Relaxed structures from a DFT study of these cases:
- H2 adsorbed on amorphous TiO2 with 4.1 OH per nm², carrying the product of O-H* + MoF6 → O-MoF5* + HF (with that O pulled off the surface in the product's settled form)
- the reaction MoOF5* + H2 → MoHOF4* + HF on amorphous TiO2 with 4.1 OH per nm², carrying the product of O-H* + MoF6 → O-MoF5* + HF (with that O pulled off the surface in the product's settled form)
- the reaction MoOF5* + H2 → MoHF5(OH)* on amorphous TiO2 with 4.1 OH per nm², carrying the product of O-H* + MoF6 → O-MoF5* + HF (with that O pulled off the surface in the product's settled form)

They can include metastable forms and reference structures, such as a clean host or a free molecule. Learned potentials proposed many of the starting structures, and made any amorphous part.

A slab (F5H5MoO75Ti36), relaxed in r2SCAN+rVV10 with the first 47 atoms held:
122
Lattice="13 0 0 -6.5 11.2583 0 0 0 30" pbc="T T F"
O 7.145 3.862 6
O -3.152 5.491 6.403
O 4.19 3.112 6.476
O 3.922 0.177 6.751
Ti 8.773 4.061 6.781
O -2.293 8.465 6.923
O 9.6 2.466 7.042
Ti 5.65 3.967 7.07
Ti -2.344 6.75 7.476
Ti 3.905 1.723 7.724
O 5.365 5.664 7.66
Ti -2.189 10.043 7.885
O -0.652 6.258 7.987
Ti 9.406 1.253 8.396
O 8.118 4.448 8.43
O 4.618 8.38 8.356
O 4.009 11.092 8.418
O 5.609 2.754 8.466
O 7.615 0.843 8.588
O 2.293 1.978 8.579
O -0.467 9.516 8.633
O -3.709 9.711 8.83
Ti 5.281 6.845 9.042
O 4.681 0.531 9.054
O -3.212 6.684 9.059
O 7.301 7.459 9.077
O 1.489 4.777 9.332
O 6.505 10.214 9.358
Ti 4.756 9.804 9.48
Ti 6.247 1.338 9.596
Ti 8.244 5.801 9.605
Ti 0.102 5.889 9.558
Ti -5.104 9.102 9.731
O 9.808 2.031 9.946
O 3.756 6.204 9.909
Ti 1.299 1.832 10.098
Ti 0.307 9.35 10.187
O 2.165 9.78 10.227
O -0.526 1.768 10.281
O 6.402 5.481 10.282
O 0.693 7.411 10.531
Ti 2.87 4.807 10.566
O -1.097 5.112 10.661
O 4.293 3.589 10.766
O 5.373 8.192 10.752
O -0.17 11.157 10.923
O 1.778 0.325 10.963
O 6.796 2.549 11.109
Ti 10.977 1.433 11.205
O 8.902 5.051 11.162
O -1.386 8.998 11.246
O 1.815 3.082 11.335
O 4.401 10.737 11.27
Ti 5.817 4.233 11.424
O -4.405 8.84 11.461
Ti -2.448 4.983 11.839
Ti 2.668 10.123 11.967
O 10.713 3.089 12.147
O 1.936 5.507 12.099
O 8.834 0.769 12.17
O 4.657 5.559 12.298
Ti 1.512 7.289 12.289
O 3.116 8.11 12.28
Ti -2.809 8.632 12.313
Ti 5.072 7.487 12.357
O 0.931 9.37 12.425
O -2.427 6.803 12.512
Ti -0.717 10.47 12.635
Ti 2.114 0.037 12.737
Ti 7.542 1.877 12.73
O -2.678 10.661 12.729
O 6.804 6.956 12.953
O 11.817 1.184 13.164
Ti 1.844 3.365 13.204
O 6.283 3.89 13.336
O 5.484 8.945 13.442
O 6.431 0.694 13.549
O 2.12 1.614 13.554
O -5.658 10.392 13.716
O -2.184 4.802 13.795
Ti -1.497 3.05 13.895
O 0.524 6.935 13.885
O -1.18 9.133 13.9
O 3.435 10.295 13.872
Ti 5.317 10.775 13.911
O 0.226 3.635 13.951
H 0.274 6.008 14.023
O -3.765 8.226 14.042
Ti 7.313 8.342 13.988
Ti 4.696 4.977 14.101
O 8.419 2.723 14.163
O 3.204 3.986 14.222
Ti -2.882 6.528 14.409
O 4.252 6.691 14.494
O 8.584 5.679 14.931
H 7.58 0.361 15.036
Ti 7.436 4.329 14.968
Ti -0.389 8.337 15.298
O 1.449 8.889 15.346
O 10.8 2.531 15.497
O 8.344 0.403 15.647
O 5.874 5.074 15.585
O -1.598 6.93 15.568
O 6.79 7.917 15.637
Ti 2.875 9.838 15.618
O 5.107 11.106 15.699
H 11.653 0.774 15.991
Ti 9.066 2.149 15.962
Ti 5.139 7.222 16.08
O 4.099 8.68 16.238
O 7.98 3.439 16.503
O -0.801 9.362 16.714
H -0.358 10.054 17.215
F 9.551 1.482 17.688
O 4.953 6.482 17.72
F 2.572 10.167 17.684
H 5.301 5.607 17.917
F 7.201 0.452 18.37
Mo 8.813 0.078 19.224
F 4.124 11.196 19.461
F 8.676 1.586 20.238
O 1.788 10.18 20.281

A slab (F5H7MoO75Ti36), relaxed in r2SCAN+rVV10 with the first 47 atoms held:
124
Lattice="13 0 0 -6.5 11.2583 0 0 0 30" pbc="T T F"
O 7.145 3.862 6
O -3.152 5.491 6.403
O 4.19 3.112 6.476
O 3.922 0.177 6.751
Ti 8.773 4.061 6.781
O -2.293 8.465 6.923
O 9.6 2.466 7.042
Ti 5.65 3.967 7.07
Ti -2.344 6.75 7.476
Ti 3.905 1.723 7.724
O 5.365 5.664 7.66
Ti -2.189 10.043 7.885
O -0.652 6.258 7.987
Ti 9.406 1.253 8.396
O 8.118 4.448 8.43
O 4.618 8.38 8.356
O 4.009 11.092 8.418
O 5.609 2.754 8.466
O 7.615 0.843 8.588
O 2.293 1.978 8.579
O -0.467 9.516 8.633
O -3.709 9.711 8.83
Ti 5.281 6.845 9.042
O 4.681 0.531 9.054
O -3.212 6.684 9.059
O 7.301 7.459 9.077
O 1.489 4.777 9.332
O 6.505 10.214 9.358
Ti 4.756 9.804 9.48
Ti 6.247 1.338 9.596
Ti 8.244 5.801 9.605
Ti 0.102 5.889 9.558
Ti -5.104 9.102 9.731
O 9.808 2.031 9.946
O 3.756 6.204 9.909
Ti 1.299 1.832 10.098
Ti 0.307 9.35 10.187
O 2.165 9.78 10.227
O -0.526 1.768 10.281
O 6.402 5.481 10.282
O 0.693 7.411 10.531
Ti 2.87 4.807 10.566
O -1.097 5.112 10.661
O 4.293 3.589 10.766
O 5.373 8.192 10.752
O -0.17 11.157 10.923
O 1.778 0.325 10.963
O 6.796 2.549 11.107
Ti 10.977 1.434 11.205
O 8.902 5.052 11.163
O -1.385 9 11.249
O 1.815 3.081 11.335
O 4.402 10.737 11.273
Ti 5.818 4.231 11.422
O -4.405 8.84 11.461
Ti -2.448 4.984 11.839
Ti 2.665 10.131 11.968
O 10.715 3.089 12.147
O 1.936 5.506 12.099
O 8.832 0.772 12.17
O 4.659 5.558 12.299
Ti 1.513 7.291 12.29
O 3.117 8.107 12.279
Ti -2.81 8.632 12.317
Ti 5.069 7.485 12.355
O 0.932 9.369 12.426
O -2.424 6.804 12.513
Ti -0.719 10.469 12.633
Ti 2.111 0.036 12.736
Ti 7.537 1.881 12.733
O -2.68 10.662 12.73
O 6.802 6.953 12.954
O 11.815 1.184 13.165
Ti 1.842 3.365 13.203
O 6.286 3.885 13.333
O 5.481 8.94 13.445
O 6.428 0.697 13.547
O 2.113 1.612 13.553
O -5.662 10.389 13.714
O -2.187 4.801 13.796
Ti -1.498 3.048 13.896
O 0.529 6.939 13.889
O -1.181 9.133 13.901
O 3.432 10.29 13.868
Ti 5.313 10.771 13.907
O 0.224 3.636 13.951
H 0.279 6.012 14.028
O -3.766 8.226 14.042
Ti 7.31 8.338 13.989
Ti 4.694 4.975 14.101
O 8.422 2.724 14.163
O 3.205 3.98 14.22
Ti -2.88 6.527 14.41
O 4.245 6.684 14.498
O 8.584 5.68 14.932
H 7.581 0.36 15.039
Ti 7.438 4.33 14.966
Ti -0.388 8.34 15.299
O 1.448 8.896 15.352
O 10.8 2.527 15.498
O 8.347 0.405 15.645
O 5.874 5.075 15.582
O -1.596 6.929 15.568
O 6.788 7.911 15.638
Ti 2.88 9.836 15.621
O 5.092 11.102 15.697
H 11.635 0.773 15.981
Ti 9.065 2.149 15.963
Ti 5.14 7.213 16.081
O 4.099 8.672 16.238
O 7.978 3.44 16.502
O -0.806 9.363 16.715
H -0.364 10.052 17.221
F 9.547 1.488 17.692
O 4.955 6.475 17.723
F 2.586 10.173 17.685
H 5.308 5.602 17.922
F 7.203 0.446 18.366
Mo 8.815 0.081 19.224
F 4.126 11.214 19.467
F 8.663 1.588 20.237
O 1.796 10.176 20.279
H -0.071 4.947 22.416
H -0.531 5.339 22.845

A slab (F5H7MoO75Ti36), relaxed in r2SCAN+rVV10 with the first 47 atoms held:
124
Lattice="13 0 0 -6.5 11.2583 0 0 0 30" pbc="T T F"
O 7.145 3.862 6
O -3.152 5.491 6.403
O 4.19 3.112 6.476
O 3.922 0.177 6.751
Ti 8.773 4.061 6.781
O -2.293 8.465 6.923
O 9.6 2.466 7.042
Ti 5.65 3.967 7.07
Ti -2.344 6.75 7.476
Ti 3.905 1.723 7.724
O 5.365 5.664 7.66
Ti -2.189 10.043 7.885
O -0.652 6.258 7.987
Ti 9.406 1.253 8.396
O 8.118 4.448 8.43
O 4.618 8.38 8.356
O 4.009 11.092 8.418
O 5.609 2.754 8.466
O 7.615 0.843 8.588
O 2.293 1.978 8.579
O -0.467 9.516 8.633
O -3.709 9.711 8.83
Ti 5.281 6.845 9.042
O 4.681 0.531 9.054
O -3.212 6.684 9.059
O 7.301 7.459 9.077
O 1.489 4.777 9.332
O 6.505 10.214 9.358
Ti 4.756 9.804 9.48
Ti 6.247 1.338 9.596
Ti 8.244 5.801 9.605
Ti 0.102 5.889 9.558
Ti -5.104 9.102 9.731
O 9.808 2.031 9.946
O 3.756 6.204 9.909
Ti 1.299 1.832 10.098
Ti 0.307 9.35 10.187
O 2.165 9.78 10.227
O -0.526 1.768 10.281
O 6.402 5.481 10.282
O 0.693 7.411 10.531
Ti 2.87 4.807 10.566
O -1.097 5.112 10.661
O 4.293 3.589 10.766
O 5.373 8.192 10.752
O -0.17 11.157 10.923
O 1.778 0.325 10.963
O 6.786 2.552 11.11
Ti 10.98 1.431 11.206
O 8.891 5.039 11.157
O 1.814 3.082 11.337
O -1.384 8.992 11.251
O 4.396 10.732 11.267
Ti 5.814 4.238 11.431
O -4.405 8.827 11.455
Ti -2.455 4.967 11.827
Ti 2.674 10.127 11.965
O 10.694 3.076 12.15
O 1.946 5.513 12.096
O 8.821 0.755 12.169
O 4.659 5.573 12.316
Ti 1.507 7.29 12.286
O 3.117 8.116 12.298
Ti -2.816 8.617 12.314
Ti 5.067 7.495 12.354
O 0.93 9.361 12.427
O -2.456 6.793 12.492
Ti -0.723 10.452 12.63
Ti 2.127 0.047 12.734
Ti 7.522 1.861 12.729
O -2.675 10.652 12.728
O 6.797 6.96 12.96
O 11.827 1.188 13.143
Ti 1.854 3.369 13.208
O 6.275 3.894 13.342
O 5.485 8.961 13.436
O 6.411 0.68 13.547
O 2.133 1.62 13.563
O -5.628 10.373 13.694
O -2.172 4.801 13.767
O 0.465 6.88 13.839
Ti -1.481 3.027 13.889
O 0.239 3.652 13.943
H 0.212 5.948 13.945
O -1.189 9.119 13.913
O 3.448 10.336 13.909
Ti 5.354 10.778 13.925
O -3.771 8.208 14.04
Ti 7.317 8.342 13.986
Ti 4.708 4.987 14.124
O 8.373 2.675 14.181
O 3.219 3.999 14.226
Ti -2.905 6.488 14.392
O 4.253 6.714 14.534
O 8.562 5.646 14.923
H 7.537 0.363 15.02
Ti 7.428 4.284 14.997
Ti -0.392 8.256 15.261
O 1.478 8.761 15.263
O 10.753 2.591 15.458
O 5.87 5.028 15.61
O -1.63 6.893 15.559
O 6.774 7.95 15.649
Ti 2.789 9.822 15.587
O 8.282 0.361 15.656
O 5.368 11.154 15.681
Ti 9.083 2.105 15.968
Ti 5.103 7.305 16.086
O 4.141 8.824 16.283
H 5.546 10.539 16.407
O 8.015 3.396 16.53
O -0.691 9.254 16.73
H -0.109 9.743 17.318
F 9.651 1.343 17.629
O 4.905 6.526 17.705
F 2.333 10.081 17.659
H 5.234 5.634 17.86
F 4.625 10.703 18.59
F 7.721 0.518 19.172
Mo 2.938 11.107 19.222
F 10.048 1.203 20.278
O 2.745 9.898 20.334
H -0.041 11.05 21.579
H 0.28 10.501 21.961

A slab (F5H5MoO75Ti36), relaxed in r2SCAN+rVV10 with the first 47 atoms held:
122
Lattice="13 0 0 -6.5 11.2583 0 0 0 30" pbc="T T F"
O 7.145 3.862 6
O -3.152 5.491 6.403
O 4.19 3.112 6.476
O 3.922 0.177 6.751
Ti 8.773 4.061 6.781
O -2.293 8.465 6.923
O 9.6 2.466 7.042
Ti 5.65 3.967 7.07
Ti -2.344 6.75 7.476
Ti 3.905 1.723 7.724
O 5.365 5.664 7.66
Ti -2.189 10.043 7.885
O -0.652 6.258 7.987
Ti 9.406 1.253 8.396
O 8.118 4.448 8.43
O 4.618 8.38 8.356
O 4.009 11.092 8.418
O 5.609 2.754 8.466
O 7.615 0.843 8.588
O 2.293 1.978 8.579
O -0.467 9.516 8.633
O -3.709 9.711 8.83
Ti 5.281 6.845 9.042
O 4.681 0.531 9.054
O -3.212 6.684 9.059
O 7.301 7.459 9.077
O 1.489 4.777 9.332
O 6.505 10.214 9.358
Ti 4.756 9.804 9.48
Ti 6.247 1.338 9.596
Ti 8.244 5.801 9.605
Ti 0.102 5.889 9.558
Ti -5.104 9.102 9.731
O 9.808 2.031 9.946
O 3.756 6.204 9.909
Ti 1.299 1.832 10.098
Ti 0.307 9.35 10.187
O 2.165 9.78 10.227
O -0.526 1.768 10.281
O 6.402 5.481 10.282
O 0.693 7.411 10.531
Ti 2.87 4.807 10.566
O -1.097 5.112 10.661
O 4.293 3.589 10.766
O 5.373 8.192 10.752
O -0.17 11.157 10.923
O 1.778 0.325 10.963
O 6.78 2.55 11.093
Ti 10.986 1.425 11.2
O 8.899 5.046 11.159
O 1.811 3.077 11.346
O -1.386 8.983 11.251
O 4.397 10.722 11.287
Ti 5.818 4.24 11.431
O -4.363 8.767 11.418
Ti -2.455 4.96 11.838
Ti 2.656 10.138 11.958
O 10.68 3.066 12.143
O 1.955 5.524 12.091
O 8.778 0.746 12.163
Ti 1.506 7.294 12.299
O 3.116 8.132 12.342
Ti -2.811 8.582 12.333
O 4.69 5.565 12.371
Ti 5.064 7.49 12.355
O 0.927 9.367 12.427
O -2.43 6.764 12.539
Ti -0.744 10.441 12.612
Ti 2.133 0.052 12.721
Ti 7.479 1.863 12.736
O -2.688 10.639 12.715
O 6.796 6.968 12.966
O 11.875 1.206 13.082
Ti 1.838 3.35 13.217
O 6.377 3.866 13.298
O 6.314 0.718 13.508
O 5.413 8.906 13.523
O -5.634 10.292 13.546
O 2.088 1.604 13.596
O -2.253 4.74 13.799
Ti -1.49 2.996 13.876
O 0.215 3.665 13.934
O 0.501 6.908 13.868
O -1.218 9.106 13.884
Ti 5.413 10.78 13.866
H 0.256 5.977 13.991
Ti 7.287 8.316 14.032
O 3.458 10.473 13.976
O -3.801 8.169 14.054
O 3.225 3.98 14.204
Ti 4.722 4.96 14.193
O 8.366 2.544 14.264
Ti -2.943 6.446 14.429
O 4.275 6.653 14.679
Ti 7.446 4.185 14.977
O 8.5 5.617 14.971
H 7.158 0.436 15.12
Ti -0.448 8.298 15.287
O 1.348 8.903 15.327
O 10.734 2.416 15.411
O -1.638 6.863 15.545
O 5.858 4.694 15.644
Ti 2.689 10.009 15.579
O 5.777 11.091 15.56
O 7.903 0.369 15.747
O 6.712 7.949 15.694
Ti 9.102 1.907 15.995
Ti 4.983 7.537 16.149
H 11.69 0.086 16.29
O 3.916 8.968 16.406
O 8.036 3.298 16.578
F 9.964 0.263 16.741
O -0.936 9.278 16.719
H -0.493 9.991 17.185
F 9.742 4.942 17.735
O 4.88 6.581 17.656
H 5.448 5.821 17.829
F 9.715 2.354 18.02
Mo 8.58 3.83 18.641
F 7.259 5.112 18.618
F 7.332 2.512 18.994
O 9.244 3.962 20.155

A slab (F5H5MoO75Ti36), relaxed in r2SCAN+rVV10 with the first 47 atoms held:
122
Lattice="13 0 0 -6.5 11.2583 0 0 0 30" pbc="T T F"
O 7.145 3.862 6
O -3.152 5.491 6.403
O 4.19 3.112 6.476
O 3.922 0.177 6.751
Ti 8.773 4.061 6.781
O -2.293 8.465 6.923
O 9.6 2.466 7.042
Ti 5.65 3.967 7.07
Ti -2.344 6.75 7.476
Ti 3.905 1.723 7.724
O 5.365 5.664 7.66
Ti -2.189 10.043 7.885
O -0.652 6.258 7.987
Ti 9.406 1.253 8.396
O 8.118 4.448 8.43
O 4.618 8.38 8.356
O 4.009 11.092 8.418
O 5.609 2.754 8.466
O 7.615 0.843 8.588
O 2.293 1.978 8.579
O -0.467 9.516 8.633
O -3.709 9.711 8.83
Ti 5.281 6.845 9.042
O 4.681 0.531 9.054
O -3.212 6.684 9.059
O 7.301 7.459 9.077
O 1.489 4.777 9.332
O 6.505 10.214 9.358
Ti 4.756 9.804 9.48
Ti 6.247 1.338 9.596
Ti 8.244 5.801 9.605
Ti 0.102 5.889 9.558
Ti -5.104 9.102 9.731
O 9.808 2.031 9.946
O 3.756 6.204 9.909
Ti 1.299 1.832 10.098
Ti 0.307 9.35 10.187
O 2.165 9.78 10.227
O -0.526 1.768 10.281
O 6.402 5.481 10.282
O 0.693 7.411 10.531
Ti 2.87 4.807 10.566
O -1.097 5.112 10.661
O 4.293 3.589 10.766
O 5.373 8.192 10.752
O -0.17 11.157 10.923
O 1.778 0.325 10.963
O 6.786 2.552 11.111
Ti 10.98 1.431 11.205
O 8.891 5.039 11.157
O -1.384 8.992 11.249
O 1.814 3.082 11.337
O 4.396 10.731 11.267
Ti 5.814 4.238 11.431
O -4.404 8.827 11.455
Ti -2.455 4.967 11.827
Ti 2.675 10.127 11.965
O 10.694 3.076 12.149
O 1.946 5.512 12.096
O 8.822 0.755 12.17
O 4.659 5.573 12.314
Ti 1.508 7.291 12.285
O 3.117 8.117 12.298
Ti -2.814 8.617 12.314
Ti 5.066 7.494 12.354
O 0.93 9.361 12.427
O -2.455 6.792 12.493
Ti -0.723 10.453 12.628
Ti 2.129 0.049 12.734
Ti 7.523 1.86 12.729
O -2.673 10.653 12.727
O 6.796 6.96 12.961
O 11.826 1.188 13.142
Ti 1.853 3.37 13.208
O 6.273 3.895 13.344
O 5.485 8.961 13.436
O 6.412 0.679 13.548
O 2.134 1.621 13.563
O -5.626 10.373 13.691
O -2.173 4.8 13.768
O 0.466 6.883 13.838
Ti -1.481 3.026 13.889
O 0.238 3.651 13.944
H 0.217 5.951 13.948
O -1.193 9.114 13.905
O 3.448 10.336 13.913
Ti 5.355 10.778 13.925
O -3.771 8.207 14.04
Ti 7.318 8.342 13.984
Ti 4.706 4.989 14.122
O 8.372 2.677 14.18
O 3.217 4.001 14.227
Ti -2.904 6.487 14.392
O 4.251 6.716 14.53
O 8.564 5.645 14.924
H 7.536 0.361 15.022
Ti 7.427 4.287 14.996
Ti -0.396 8.26 15.259
O 1.473 8.759 15.272
O 10.751 2.589 15.458
O 5.871 5.038 15.609
O -1.628 6.893 15.56
O 6.775 7.953 15.647
Ti 2.787 9.819 15.59
O 8.281 0.36 15.658
O 5.381 11.154 15.679
Ti 9.081 2.105 15.969
Ti 5.107 7.302 16.084
O 4.14 8.82 16.279
H 5.558 10.539 16.405
O 8.011 3.395 16.529
O -0.709 9.273 16.715
H -0.138 9.759 17.316
F 9.65 1.348 17.633
O 4.912 6.532 17.709
F 2.35 10.087 17.662
H 5.236 5.64 17.869
F 4.66 10.71 18.553
F 7.762 0.502 19.222
Mo 2.984 11.102 19.221
F 10.112 1.193 20.273
O 2.821 9.884 20.327

A slab (F4H6MoO75Ti36), relaxed in r2SCAN+rVV10 with the first 47 atoms held:
122
Lattice="13 0 0 -6.5 11.2583 0 0 0 30" pbc="T T F"
O 7.145 3.862 6
O -3.152 5.491 6.403
O 4.19 3.112 6.476
O 3.922 0.177 6.751
Ti 8.773 4.061 6.781
O -2.293 8.465 6.923
O 9.6 2.466 7.042
Ti 5.65 3.967 7.07
Ti -2.344 6.75 7.476
Ti 3.905 1.723 7.724
O 5.365 5.664 7.66
Ti -2.189 10.043 7.885
O -0.652 6.258 7.987
Ti 9.406 1.253 8.396
O 8.118 4.448 8.43
O 4.618 8.38 8.356
O 4.009 11.092 8.418
O 5.609 2.754 8.466
O 7.615 0.843 8.588
O 2.293 1.978 8.579
O -0.467 9.516 8.633
O -3.709 9.711 8.83
Ti 5.281 6.845 9.042
O 4.681 0.531 9.054
O -3.212 6.684 9.059
O 7.301 7.459 9.077
O 1.489 4.777 9.332
O 6.505 10.214 9.358
Ti 4.756 9.804 9.48
Ti 6.247 1.338 9.596
Ti 8.244 5.801 9.605
Ti 0.102 5.889 9.558
Ti -5.104 9.102 9.731
O 9.808 2.031 9.946
O 3.756 6.204 9.909
Ti 1.299 1.832 10.098
Ti 0.307 9.35 10.187
O 2.165 9.78 10.227
O -0.526 1.768 10.281
O 6.402 5.481 10.282
O 0.693 7.411 10.531
Ti 2.87 4.807 10.566
O -1.097 5.112 10.661
O 4.293 3.589 10.766
O 5.373 8.192 10.752
O -0.17 11.157 10.923
O 1.778 0.325 10.963
O 6.782 2.554 11.087
Ti 10.985 1.43 11.202
O 8.901 5.043 11.157
O 1.809 3.075 11.349
O -1.381 8.983 11.254
O 4.4 10.723 11.292
Ti 5.816 4.244 11.436
O -4.36 8.761 11.414
Ti -2.455 4.957 11.838
Ti 2.656 10.138 11.96
O 10.684 3.065 12.148
O 1.951 5.523 12.092
O 8.778 0.747 12.154
Ti 1.507 7.293 12.298
O 3.115 8.127 12.339
Ti -2.811 8.583 12.328
O 4.686 5.567 12.366
Ti 5.065 7.488 12.355
O 0.927 9.366 12.428
O -2.431 6.765 12.535
Ti -0.741 10.442 12.614
Ti 2.138 0.058 12.72
Ti 7.479 1.865 12.72
O -2.684 10.638 12.714
O 6.798 6.972 12.96
O 11.876 1.202 13.096
Ti 1.836 3.352 13.22
O 6.358 3.863 13.307
O 6.322 0.72 13.507
O 5.412 8.912 13.519
O -5.628 10.291 13.524
O 2.086 1.607 13.606
O -2.252 4.746 13.801
Ti -1.498 3.004 13.897
O 0.216 3.662 13.947
O 0.508 6.908 13.877
O -1.211 9.112 13.895
Ti 5.404 10.783 13.859
H 0.255 5.978 13.993
Ti 7.293 8.325 14.021
O 3.44 10.46 13.968
O -3.795 8.179 14.051
O 8.399 2.577 14.214
O 3.225 3.985 14.204
Ti 4.735 4.944 14.186
Ti -2.947 6.454 14.425
O 4.301 6.655 14.667
Ti 7.461 4.182 15.018
O 8.506 5.63 14.981
H 7.168 0.414 15.114
Ti -0.439 8.289 15.285
O 1.361 8.909 15.321
O 10.768 2.426 15.442
O -1.639 6.865 15.547
Ti 2.698 10.008 15.583
O 5.745 11.044 15.555
O 7.921 0.373 15.734
O 5.848 4.677 15.655
O 6.717 7.977 15.684
Ti 9.061 1.963 15.948
Ti 4.987 7.542 16.132
H 12.247 0.468 16.242
O 3.9 8.949 16.435
O 8.077 3.285 16.549
O -0.904 9.256 16.737
F 9.932 0.263 16.84
H -0.43 9.943 17.211
H 5.343 5.656 17.56
O 4.928 6.528 17.612
F 12.227 1.184 17.933
F 9.805 2.251 18.154
H 4.795 10.47 18.633
Mo 10.725 0.772 18.96
F 2.682 11.125 19.375
O 11.35 1.046 20.469

A slab (F4H6MoO75Ti36), relaxed in r2SCAN+rVV10 with the first 47 atoms held:
122
Lattice="13 0 0 -6.5 11.2583 0 0 0 30" pbc="T T F"
O 7.145 3.862 6
O -3.152 5.491 6.403
O 4.19 3.112 6.476
O 3.922 0.177 6.751
Ti 8.773 4.061 6.781
O -2.293 8.465 6.923
O 9.6 2.466 7.042
Ti 5.65 3.967 7.07
Ti -2.344 6.75 7.476
Ti 3.905 1.723 7.724
O 5.365 5.664 7.66
Ti -2.189 10.043 7.885
O -0.652 6.258 7.987
Ti 9.406 1.253 8.396
O 8.118 4.448 8.43
O 4.618 8.38 8.356
O 4.009 11.092 8.418
O 5.609 2.754 8.466
O 7.615 0.843 8.588
O 2.293 1.978 8.579
O -0.467 9.516 8.633
O -3.709 9.711 8.83
Ti 5.281 6.845 9.042
O 4.681 0.531 9.054
O -3.212 6.684 9.059
O 7.301 7.459 9.077
O 1.489 4.777 9.332
O 6.505 10.214 9.358
Ti 4.756 9.804 9.48
Ti 6.247 1.338 9.596
Ti 8.244 5.801 9.605
Ti 0.102 5.889 9.558
Ti -5.104 9.102 9.731
O 9.808 2.031 9.946
O 3.756 6.204 9.909
Ti 1.299 1.832 10.098
Ti 0.307 9.35 10.187
O 2.165 9.78 10.227
O -0.526 1.768 10.281
O 6.402 5.481 10.282
O 0.693 7.411 10.531
Ti 2.87 4.807 10.566
O -1.097 5.112 10.661
O 4.293 3.589 10.766
O 5.373 8.192 10.752
O -0.17 11.157 10.923
O 1.778 0.325 10.963
O 6.784 2.554 11.105
Ti 10.981 1.429 11.204
O 8.891 5.036 11.155
O 1.814 3.08 11.339
O -1.384 8.989 11.252
O 4.397 10.728 11.273
Ti 5.812 4.242 11.434
O -4.4 8.814 11.448
Ti -2.457 4.964 11.827
Ti 2.674 10.122 11.969
O 10.691 3.073 12.148
O 1.949 5.514 12.094
O 8.817 0.75 12.167
O 4.661 5.575 12.327
Ti 1.502 7.288 12.287
O 3.115 8.114 12.305
Ti -2.818 8.61 12.315
Ti 5.064 7.494 12.352
O 0.929 9.36 12.425
O -2.46 6.786 12.496
Ti -0.729 10.447 12.628
Ti 2.128 0.049 12.733
Ti 7.517 1.856 12.719
O -2.677 10.646 12.728
O 6.796 6.962 12.959
O 11.838 1.192 13.132
Ti 1.853 3.365 13.21
O 6.28 3.893 13.338
O 5.473 8.952 13.449
O 6.4 0.682 13.54
O 2.124 1.618 13.573
O -5.626 10.357 13.661
O -2.186 4.792 13.772
O 0.431 6.855 13.815
Ti -1.48 3.022 13.885
O 0.236 3.661 13.937
H 0.182 5.922 13.912
O -1.188 9.116 13.915
O 3.447 10.347 13.927
Ti 5.348 10.779 13.911
O -3.776 8.204 14.041
Ti 7.313 8.34 13.987
Ti 4.713 4.979 14.138
O 8.371 2.664 14.174
O 3.222 3.997 14.224
Ti -2.919 6.479 14.395
O 4.259 6.71 14.563
O 8.546 5.646 14.929
H 7.5 0.363 14.983
Ti 7.431 4.265 15.001
O 1.492 8.702 15.214
Ti -0.393 8.233 15.252
O 10.755 2.559 15.448
O 8.242 0.347 15.623
O 5.866 4.964 15.625
O -1.646 6.887 15.563
Ti 2.739 9.815 15.595
O 6.766 7.959 15.655
O 5.455 11.146 15.664
Ti 9.08 2.074 15.946
Ti 5.083 7.356 16.095
O 4.147 8.89 16.313
H 5.539 10.431 16.313
O 8.041 3.374 16.531
O -0.643 9.237 16.722
H -0.038 9.744 17.272
F 9.647 1.259 17.592
F 2.16 10.003 17.599
O 4.905 6.536 17.695
H 5.235 5.638 17.803
H 4.062 10.487 18.529
F 7.446 0.497 18.783
Mo 2.641 11.123 19.202
F 10.026 1.111 20.188
O 2.425 9.895 20.289
